Relaxed structures: amorphous In78Al13Si9 oxide

A learned potential made each cell by melting and quenching, and DFT then relaxed it at 0 K.

A cell of the glass, with its volume free (Al5In31O62Si4), relaxed in r2SCAN+rVV10:
102
Lattice="10.9904 0 0 0 10.9904 0 0 0 10.9904" pbc="T T T"
In 9.764 6.824 0.109
O 10.129 4.663 0.211
In 3.532 6.347 0.42
In 7.993 4.084 0.644
O 3.744 10.101 0.899
O 8.589 8.418 0.97
O 6.01 0.134 1.131
In 2.521 2.463 1.301
O 9.406 0.024 1.386
In 1.733 9.389 1.428
O 2.679 4.641 1.464
O 0.294 6.872 1.46
O 5.882 8.58 1.557
O 6.586 3.01 1.674
In 0.627 4.82 1.822
In 7.645 1.237 1.858
O 5.317 5.826 1.9
Si 5.078 9.974 1.876
O 0.639 2.774 2.03
O 2.883 7.658 2.002
Al 9.186 9.44 2.328
O 8.315 5.281 2.415
In 7.109 6.988 2.401
O 1.778 0.359 2.525
O 4.029 2.155 2.659
O 10.943 9.344 2.655
In 10.796 1.023 2.82
In 5.219 3.844 2.884
O 9.091 2.197 3.081
In 4.131 6.747 3.402
O 4.683 10.252 3.431
O 8.083 10.435 3.424
In 10.963 7.417 3.503
O 8.871 7.881 3.495
O 0.031 5.326 3.79
In 3.193 0.904 4.03
In 8.639 4.004 3.975
O 6.082 7.717 4.167
O 4.191 4.901 4.324
O 6.723 3.26 4.4
O 10.169 0.178 4.904
O 3.315 7.769 4.94
Si 8.54 10.848 4.935
O 2.016 2.687 5.009
In 7.939 7.606 5.345
O 0.669 8.202 5.293
In 4.852 9.103 5.278
In 0.633 4.153 5.403
O 7.587 1.025 5.5
O 7.186 5.681 5.605
O 4.944 1.927 5.651
Si 6.562 2.287 5.681
O 2.83 10.663 5.662
O 9.657 3.817 5.771
In 3.597 3.753 5.914
Al 2.024 7.315 5.977
O 8.283 9.583 5.979
In 0.665 10.21 6.084
O 1.815 5.583 6.384
O 5.613 10.385 6.676
Al 5.867 5.993 6.82
O 9.358 6.891 6.837
O 7.047 3.026 7.041
O 5.347 7.681 6.95
In 4.034 0.617 7.228
In 8.492 4.822 7.16
O 4.696 4.794 7.297
O 3.163 2.511 7.639
O 2.34 7.91 7.589
O 10.709 9.077 7.734
O 1.05 0.287 7.848
In 7.291 10.037 7.86
Si 9.742 7.839 8.112
O 7.022 5.947 8.157
O 0.729 4.123 8.635
In 1.715 6.012 8.66
In 4.272 8.27 8.697
O 8.506 0.44 8.754
In 1.553 2.043 8.805
O 3.437 10.273 8.825
O 5.449 1.529 8.879
O 8.905 3.832 8.914
O 8.407 8.431 8.887
In 7.44 2.273 9.023
In 1.454 9.427 9.004
In 4.402 3.491 9.101
O 10.611 6.903 9.178
O 5.918 9.671 9.468
Al 10.416 3.698 9.743
O 3.235 5.085 9.727
Al 6.467 5.715 9.747
O 6.221 4.02 10.041
O 5.306 7.003 10.111
O 2.505 7.739 10.071
O 0.027 2.086 10.154
In 4.62 0.291 10.349
In 9.855 0.391 10.366
O 3.155 1.96 10.386
In 6.951 8.412 10.667
O 0.543 10.043 10.739
O 8.358 2.079 10.945
O 7.712 6.195 10.918

A cell of the glass, with its volume free (Al5In31O60Si3), relaxed in r2SCAN+rVV10:
99
Lattice="10.8875 0 0 0 10.8875 0 0 0 10.8875" pbc="T T T"
In 1.708 5.78 0.12
In 6.339 8.198 0.083
In 2.787 9.103 0.187
In 10.067 9.057 0.193
O 9.176 2.174 0.324
O 4.362 2.768 0.3
In 5.669 4.382 0.39
O 1.724 1.306 0.5
In 8.903 5.764 0.581
O 4.27 10.801 0.563
In 8.043 0.304 1.114
Al 2.833 2.495 1.138
O 4.442 8.159 1.136
O 2.094 4.05 1.303
O 7.259 6.814 1.349
O 10.23 10.822 1.288
O 6.743 9.628 1.827
O 9.805 7.927 2.003
O 1.889 6.513 2.145
O 1.903 9.464 2.119
O 6.991 3.633 2.17
O 4.998 5.161 2.192
O 9.655 4.918 2.425
In 1.124 0.504 2.465
In 4.736 10.071 2.457
O 3.037 1.544 2.614
In 8.952 2.956 2.691
In 3.924 6.873 2.688
In 0.87 4.536 2.882
In 7.859 8.235 2.894
O 7.959 1.149 3.039
O 0.051 2.315 3.035
Si 6.08 4.433 3.225
In 0.669 7.888 3.151
O 5.372 0.675 3.821
O 4.793 8.482 3.81
Si 6.961 0.607 4.244
O 6.893 5.45 4.208
O 5.217 3.588 4.313
In 3.721 2.145 4.397
O 2.039 3.608 4.454
O 0.362 6.013 4.455
O 7.431 9.958 4.46
O 3.678 6.089 4.653
O 8.539 7.628 4.692
O 1.477 0.468 4.763
In 9.086 5.664 4.84
O 1.664 8.633 4.801
O 9.324 3.581 4.922
In 0.384 2.441 5.175
O 7.14 1.62 5.497
In 3.869 7.988 5.602
Si 1.769 10.013 5.653
In 5.442 5.152 5.833
In 2.002 5.366 5.774
In 7.112 8.611 6.009
O 3.308 9.912 6.245
O 10.086 1.288 6.43
O 3.773 1.815 6.406
O 5.623 7.194 6.557
In 8.543 2.701 6.699
O 0.902 3.866 6.833
O 8.461 5.943 6.926
O 3.773 4.518 6.99
O 0.78 9.9 6.962
O 6.111 10.39 7.012
In 5.756 1.717 7.117
O 6.563 3.795 7.11
O 2.631 7.051 7.098
O 8.564 8.784 7.501
Al 0.015 0.422 7.709
In 2.677 2.797 7.934
O 10.84 6.763 7.965
Al 9.146 7.208 7.976
In 4.343 10.135 8.154
O 7.604 1.521 8.367
In 1.404 8.195 8.4
O 1.064 1.602 8.529
O 9.145 3.529 8.579
In 0.04 4.669 8.578
In 7.306 5.178 8.555
In 3.743 5.888 8.557
In 7.672 10.277 8.673
O 4.515 1.313 8.866
O 2.605 9.745 9.113
O 9.978 10.78 9.113
O 2.175 4.455 9.236
O 5.828 9.224 9.317
O 8.404 6.764 9.543
O 5.506 5.674 9.613
Al 8.043 2.524 9.867
O 2.941 7.084 9.992
In 10.886 1.322 10.413
O 7.523 4.156 10.428
O 0.81 8.163 10.461
Al 5.011 1.226 10.574
O 10.672 5.163 10.603
O 8.148 9.526 10.6
O 6.748 1.424 10.755

A cell of the glass, with its volume free (Al5In31O62Si4), relaxed in r2SCAN+rVV10:
102
Lattice="10.9452 0 0 0 10.9452 0 0 0 10.9452" pbc="T T T"
O 6.09 5.599 0.404
O 9.114 5.434 0.653
O 5.038 3.197 0.827
Al 3.361 3.862 0.806
O 3.382 8.168 0.774
In 8.542 9.98 0.923
In 5.721 1.276 0.995
In 0.809 1.667 1.004
O 1.164 6.679 0.991
O 10.368 8.844 1.012
O 1.526 10.43 1.045
In 3.521 10.088 1.423
O 3.692 5.455 1.538
O 2.425 2.763 1.718
In 8.559 3.263 1.654
In 10.177 6.884 1.669
O 7.797 7.916 1.807
O 7.381 1.593 2.193
In 5.603 5.016 2.399
O 10.352 2.697 2.461
In 2.579 7.16 2.476
O 4.553 0.58 2.612
In 0.211 10.081 2.648
O 7.562 4.581 2.898
O 9.15 10.562 2.852
O 6.285 9.643 3.106
Si 6.973 8.162 3.203
O 1.116 0.982 3.261
O 5.815 6.979 3.419
O 3.678 9.081 3.442
In 3.179 1.933 3.531
O 9.964 6.504 3.645
O 1.03 8.406 3.612
O 4.887 3.411 3.684
Al 0.264 2.454 4.027
Al 4.856 10.36 4.035
In 7.72 0.724 4.059
O 3.021 6.086 4.17
In 8.704 5.093 4.457
O 7.938 8.171 4.538
O 1.897 3.037 4.743
O 10.594 4.098 4.804
O 3.461 0.279 5.011
In 10.131 8.101 5.001
O 7.181 2.607 5.052
Si 5.743 3.369 5.097
In 2.257 9.47 5.06
In 1.45 5.29 5.22
In 4.654 6.782 5.262
O 10.423 1.681 5.448
O 6.048 10.764 5.378
O 0.226 10.003 5.469
O 5.923 4.953 5.56
O 8.703 10.801 5.722
Si 10.23 0.225 6.136
O 4.737 2.567 6.122
O 0.387 6.806 6.147
O 3.364 8.188 6.236
In 7.283 9.264 6.397
O 8.71 5.167 6.503
In 2.696 2.602 6.718
O 6.017 7.559 6.711
In 10.164 3.508 6.793
O 2.707 4.736 6.807
O 9.14 8.396 6.981
In 5.343 0.854 7.186
In 6.859 5.757 7.399
O 10.575 0.296 7.731
O 0.925 2.678 7.744
In 10.047 6.732 7.829
O 3.399 1.096 8.08
In 3.986 8.414 8.195
O 5.33 9.981 8.158
O 7.704 10.437 8.259
O 9.326 2.576 8.416
O 10.936 5.009 8.501
O 6.155 2.09 8.679
In 2.049 5.088 8.71
O 5.319 5.358 8.675
In 9.64 9.644 8.844
Al 0.027 1.709 9.026
O 8.302 5.938 8.987
O 10.924 8.092 9.171
O 2.597 9.712 9.235
O 2.78 6.978 9.262
In 7.939 1.33 9.413
Si 2.893 0.364 9.467
Al 6.541 9.57 9.474
O 5.593 8.065 9.807
O 1.488 1.065 9.869
In 5.758 3.779 9.858
In 9.467 4.286 9.865
O 3.254 4.163 10.056
O 8.1 8.731 10.11
O 9.627 0.334 10.292
O 10.797 2.828 10.526
In 4.349 6.535 10.597
In 1.41 8.401 10.609
O 3.973 0.477 10.727
O 7.736 3.121 10.664
In 7.585 6.855 10.782
O 6.77 10.812 10.836

A cell of the glass, with its volume free (Al6In30O60Si3), relaxed in r2SCAN+rVV10:
99
Lattice="10.7891 0 0 0 10.7891 0 0 0 10.7891" pbc="T T T"
In 8.108 3.289 0.108
In 1.745 6.26 0.138
In 5.046 6.109 0.22
O 5.264 9.761 0.202
O 4.802 2.527 0.269
In 8.853 7.184 0.394
O 2.321 9.802 0.351
O 10.128 2.837 0.464
O 6.701 7.29 0.485
O 0.136 7.75 0.75
O 8.667 5.19 0.878
In 5.829 0.778 1.001
In 1.708 0.782 1.287
O 3.441 6.871 1.429
In 9.015 10.314 1.421
O 5.671 4.759 1.763
O 1.049 5.24 1.768
In 3.762 8.968 1.807
Al 4.811 3.251 1.917
O 3.777 0.396 2.111
O 8.256 3.043 2.303
In 10.393 3.848 2.352
O 1.021 2.318 2.472
O 8.927 8.239 2.507
O 0.056 10.502 2.46
In 7.513 5.104 2.618
O 7.429 10.666 2.718
O 5.774 2.021 2.818
O 3.343 3.48 2.753
In 0.257 8.105 2.976
In 2.478 5.406 3.208
O 2.248 8.768 3.211
O 5.181 8.955 3.479
O 9.39 5.17 3.583
In 7.23 8.534 3.721
In 7.744 1.695 3.784
Al 2.24 2.467 3.819
Si 0.21 0.241 4.024
In 4.698 0.527 3.993
O 1.714 0.767 4.274
O 6.996 6.236 4.348
O 0.978 6.633 4.261
O 9.823 1.32 4.481
O 1.521 3.865 4.645
O 3.745 6.063 4.686
O 10.687 9.635 4.841
In 3.351 8.189 4.87
O 3.658 2.25 5.105
O 7.775 3.025 5.445
O 6.27 0.738 5.542
In 8.682 5.14 5.472
O 3.922 10.114 5.536
In 5.516 5.999 5.814
O 7.416 8.678 5.792
Al 0.813 6.729 5.978
In 2.701 4.067 6.28
O 9.875 6.782 6.407
O 1.837 8.124 6.438
In 9.975 2.146 6.499
Al 6.997 1.933 6.624
O 10.127 4.141 6.561
O 4.662 7.731 6.63
In 3.358 0.927 6.675
In 5.775 9.605 6.75
O 1.029 1.122 6.788
In 0.737 9.813 6.751
O 7.197 5.481 7.114
O 1.56 5.64 7.187
O 4.325 4.922 7.254
O 8.366 1.134 7.421
In 8.562 8.05 7.472
O 6.202 2.985 7.796
O 2.866 2.564 7.974
O 4.66 0.054 8.1
In 3.356 6.688 8.107
O 10.021 9.482 8.14
Si 7.002 4.358 8.311
In 10.248 5.288 8.263
O 7.032 9.213 8.468
Al 1.488 1.469 8.575
O 1.905 10.508 8.588
O 10.748 2.38 8.708
O 8.474 3.979 8.884
O 9.271 6.908 9.113
In 8.603 0.047 9.195
In 4.33 3.478 9.225
O 1.992 7.714 9.355
O 4.827 7.807 9.428
In 3.64 9.594 9.467
O 6.102 4.738 9.607
O 0.669 4.654 9.83
O 3.419 5.27 9.89
In 0.557 9.141 9.95
Si 0.424 3.075 10.124
Al 6.417 8.641 10.125
O 1.762 2.104 10.334
O 10.307 0.047 10.593
O 7.578 1.26 10.688
O 8.117 9.253 10.66

A cell of the glass, with its volume free (Al5In31O62Si4), relaxed in r2SCAN+rVV10:
102
Lattice="11.005 0 0 0 11.005 0 0 0 11.005" pbc="T T T"
In 9.606 6.739 0.104
O 6.731 2.451 0.316
In 5.092 10.428 0.275
In 6.849 4.585 0.363
In 2.439 2.253 0.488
O 0.869 3.988 0.509
In 4.526 7.192 0.635
O 8.938 4.822 0.72
O 0.755 6.808 0.774
O 7.128 10.758 0.828
Al 10.027 3.367 0.972
O 8.748 8.332 1.063
O 4.039 1.078 1.273
Al 7.556 1.341 1.374
Al 2.089 5.233 1.39
O 9.266 1.717 1.515
In 10.666 0.172 1.954
O 2.977 3.662 1.958
O 5.723 4.468 2.106
O 1.472 9.655 2.05
O 3.241 6.544 2.22
O 1.389 1.333 2.317
O 4.695 9.77 2.329
O 5.823 7.382 2.462
In 4.956 2.608 2.645
In 1.271 7.611 2.706
O 10.278 3.538 2.81
O 6.951 1.751 2.963
O 1.181 5.311 3.031
In 8.708 8.61 3.087
In 3.028 10.988 3.052
In 1.332 3.179 3.313
Si 5.488 8.74 3.266
O 10.283 7.372 3.379
In 4.845 5.741 3.498
O 9.754 10.328 3.568
In 10.235 5.413 3.885
O 6.902 9.246 3.914
In 8.523 2.648 3.986
O 4.208 1.313 4.114
O 8.363 4.78 4.308
O 4.281 3.899 4.397
O 4.467 8.377 4.481
O 2.009 7.398 4.648
O 2.338 10.013 4.815
O 10.286 1.733 4.877
Si 2.991 8.601 5.161
O 1.84 3.312 5.333
O 5.716 6.135 5.397
O 6.962 2.912 5.466
In 10.053 10.654 5.613
Si 3.379 3.759 5.726
In 5.485 1.531 5.802
In 7.249 4.859 6.043
O 10.771 5.115 6.005
O 9.011 8.697 5.958
In 7.082 9.471 6.024
O 8.142 0.331 6.27
O 3.41 5.294 6.334
O 5.349 10.587 6.342
In 10.896 2.993 6.39
In 1.525 6.197 6.403
Al 4.723 6.874 6.684
O 3.308 8.041 6.675
O 3.917 2.674 6.849
O 0.537 7.911 7.034
O 5.972 8.17 7.171
In 9.596 7.28 7.528
O 0.034 10.701 7.465
Si 8.119 1.249 7.647
O 9.227 2.425 7.555
O 7.942 6.006 7.574
O 6.584 1.71 7.816
Al 1.212 9.415 7.751
O 2.716 10.355 7.802
O 0.919 2.429 8.121
In 4.723 9.717 8.158
In 2.764 1.356 8.366
O 1.847 5.255 8.405
O 4.683 6.524 8.413
O 8.548 0.311 8.947
In 6.691 7.157 8.963
In 3.891 4.787 9.076
In 10.569 0.931 9.312
O 10.518 6.034 9.316
O 8.707 7.972 9.341
O 4.564 0.456 9.431
In 0.293 4.076 9.377
O 5.901 4.248 9.448
O 1.098 8.743 9.381
In 5.661 2.217 9.572
O 3.44 2.871 9.717
O 6.148 9.207 9.735
In 1.522 6.818 9.79
O 1.624 0.779 10.206
O 10.056 2.715 10.28
In 8.286 9.716 10.435
O 3.069 5.741 10.827
O 6.36 6.56 10.918
O 3.587 8.914 10.862
In 1.661 9.838 10.987
O 10.394 10.475 10.979

A cell of the glass, with its volume free (Al5In31O60Si3), relaxed in r2SCAN+rVV10:
99
Lattice="10.9096 0 0 0 10.9096 0 0 0 10.9096" pbc="T T T"
Al 8.639 2.45 0.11
O 5.045 9.846 0.198
O 3.329 4.222 0.287
O 6.743 7.261 0.323
O 9.774 1.243 0.511
O 9.388 8.725 0.72
In 1.471 3.482 0.916
O 2.415 1.62 0.983
O 2.447 8.43 1.055
In 7.205 5.431 1.232
O 5.096 1.804 1.353
O 7.368 10.709 1.359
O 8.034 3.123 1.629
In 6.166 8.796 1.639
O 0.69 10.524 1.559
In 9.537 10.519 1.875
Si 3.614 1.395 2.019
Al 2.081 9.744 2.145
In 9.721 7.395 2.271
O 0.053 3.631 2.432
In 2.806 7.004 2.492
O 3.536 10.741 2.46
O 8.822 5.545 2.583
O 0.704 6.647 2.631
In 6.898 1.342 2.727
Al 9.245 3.846 2.748
O 5.963 5.298 2.905
O 4.683 7.977 2.968
O 7.475 8.147 3.125
O 2.803 5.097 3.229
O 3.389 2.303 3.342
O 9.978 9.072 3.528
O 8.737 0.669 3.632
In 4.512 4.058 3.818
O 2.195 8.952 3.769
In 0.764 5.063 3.942
O 6.072 10.672 4.005
O 6.129 2.602 4.185
In 6.119 6.97 4.323
In 4.214 9.672 4.279
O 8.957 3.388 4.406
O 0.872 0.738 4.644
In 8.101 9.631 4.641
In 0.554 9.577 4.956
In 9.993 1.678 5.182
In 2.374 2.004 5.282
O 0.794 3.479 5.388
In 7.2 3.973 5.413
O 5.516 5.297 5.517
O 10.792 6.236 5.596
O 4.854 8.208 5.717
O 3.854 0.316 5.776
In 5.801 1.15 5.787
O 3.887 3.316 5.823
O 7.622 7.761 5.795
O 9.745 10.208 5.947
O 2.786 5.838 6.209
O 7.066 10.511 6.511
Al 4.2 4.813 6.712
O 1.727 9.208 6.739
In 9.104 6.628 6.829
In 0.944 4.948 6.895
O 6.432 2.697 6.996
O 8.179 4.819 6.999
In 3.226 7.67 6.982
O 9.261 1.8 7.167
In 6.331 8.698 7.342
O 1.94 1.57 7.43
In 3.045 10.733 7.683
In 8.922 10.711 7.772
In 8.067 3.145 8.205
O 2.359 4.08 8.22
O 9.572 8.133 8.176
O 4.376 9.147 8.192
O 4.603 5.507 8.288
O 10.46 5.458 8.348
O 6.865 7.122 8.592
In 0.579 8.824 8.571
Si 2.347 2.515 8.701
O 2.061 7.359 8.803
O 3.859 2.002 9.129
O 7.482 9.8 9.074
O 10.458 10.511 9.133
O 2.156 10.177 9.53
Al 5.703 6.225 9.588
In 2.737 5.602 9.741
O 1.18 2.421 9.823
O 9.367 3.621 9.908
Si 10.182 5.092 9.904
O 7.191 2.032 10.003
In 8.369 7.963 9.963
In 3.548 8.735 10.21
In 6.509 0.11 10.383
O 6.296 4.685 10.369
In 4.964 3.108 10.53
O 4.277 6.83 10.492
In 0.723 0.527 10.585
O 0.73 5.08 10.645
O 9.137 6.064 10.656
